Relaxed point defects in YVO4 (Cmcm)

Each is one defect in a periodic cell, named by the atoms that it adds and removes. Nearby atoms may have rearranged, and its site needn't be the most stable one. Unless it was free, the lattice is the bulk crystal's, which may come from another functional.

One O vacancy (O63V16Y16), relaxed in r2SCAN:
95
Lattice="11.5613 0 0 5.7807 -8.6389 7.1653 -11.5613 0 -14.3305" pbc="T T T"
O -10.15 -0.258 -12.673
O -1.411 -0.258 -12.673
V -8.662 -1.179 -12.553
V -2.899 -1.179 -12.553
O -7.2 -0.205 -12.471
O -4.361 -0.205 -12.471
O -8.793 -2.095 -11.162
O -2.769 -2.095 -11.162
Y 0 -0.269 -10.829
Y -2.656 -4.303 -10.736
Y 2.656 -4.303 -10.736
O 0 -2.521 -10.376
O -5.781 -2.023 -10.31
O -7.264 -4.084 -9.129
O -4.298 -4.084 -9.129
V -5.781 -3.14 -9.081
O -1.479 -4.143 -8.755
O 1.479 -4.143 -8.755
V 0 -3.201 -8.834
O 0 -2.015 -7.671
O -3.211 -6.546 -7.567
O 3.211 -6.546 -7.567
O -5.781 -2.376 -7.582
Y -5.781 -8.417 -7.213
Y -3.117 -4.309 -7.149
Y 3.117 -4.309 -7.149
Y 5.781 -0.162 -7.114
O 0 -6.608 -6.716
O -3.017 -2.089 -6.745
O 3.017 -2.089 -6.745
O -1.467 -4.517 -5.558
O 1.467 -4.517 -5.558
V 0 -5.473 -5.501
O -1.41 -0.201 -5.483
O 1.41 -0.201 -5.483
V -2.893 -1.14 -5.381
V 2.893 -1.14 -5.381
O 4.367 -0.185 -5.286
O 7.194 -0.185 -5.286
O 4.235 -4.522 -5.205
O 7.326 -4.522 -5.205
V 5.781 -5.337 -5.038
O 5.781 -6.769 -4.194
O 0 -6.21 -3.985
O -2.754 -2.075 -4.004
O 2.754 -2.075 -4.004
Y 0 -0.243 -3.665
Y -2.638 -4.29 -3.579
Y 2.638 -4.29 -3.579
Y 0 -8.444 -3.541
O 0 -2.476 -3.183
O 2.773 -6.499 -3.146
O 8.788 -6.499 -3.146
O 5.781 -2 -3.116
O 4.287 -4.092 -1.969
O 7.274 -4.092 -1.969
O 4.368 -8.436 -1.909
O 7.193 -8.436 -1.909
V 5.781 -3.161 -1.925
V 2.896 -7.479 -1.804
V 8.665 -7.479 -1.804
O 1.414 -8.42 -1.726
O 10.147 -8.42 -1.726
O 1.476 -4.096 -1.568
O 10.085 -4.096 -1.568
V 0 -3.152 -1.638
O 0 -1.956 -0.472
O 3.026 -6.565 -0.412
O 8.535 -6.565 -0.412
O 5.781 -2.425 -0.412
Y 5.781 -8.427 -0.084
Y 3.139 -4.353 0.01
Y 8.422 -4.353 0.01
Y 5.781 -0.192 0.049
O 5.781 -6.195 0.403
O 3.04 -2.145 0.427
O 8.521 -2.145 0.427
O 11.561 -6.587 0.454
O 1.486 -4.524 1.614
O 10.075 -4.524 1.614
V 11.561 -5.458 1.671
V 5.781 -5.489 1.935
O 4.299 -4.545 2
O 7.262 -4.545 2
O 5.781 -6.649 3.121
O 11.561 -6.203 3.185
Y 11.561 -8.425 3.651
O 8.741 -6.51 4.032
O 14.381 -6.51 4.032
O 4.383 -8.465 5.268
O 7.178 -8.465 5.268
V 8.618 -7.471 5.386
V 14.504 -7.471 5.386
O 10.127 -8.376 5.482
O 12.995 -8.376 5.482
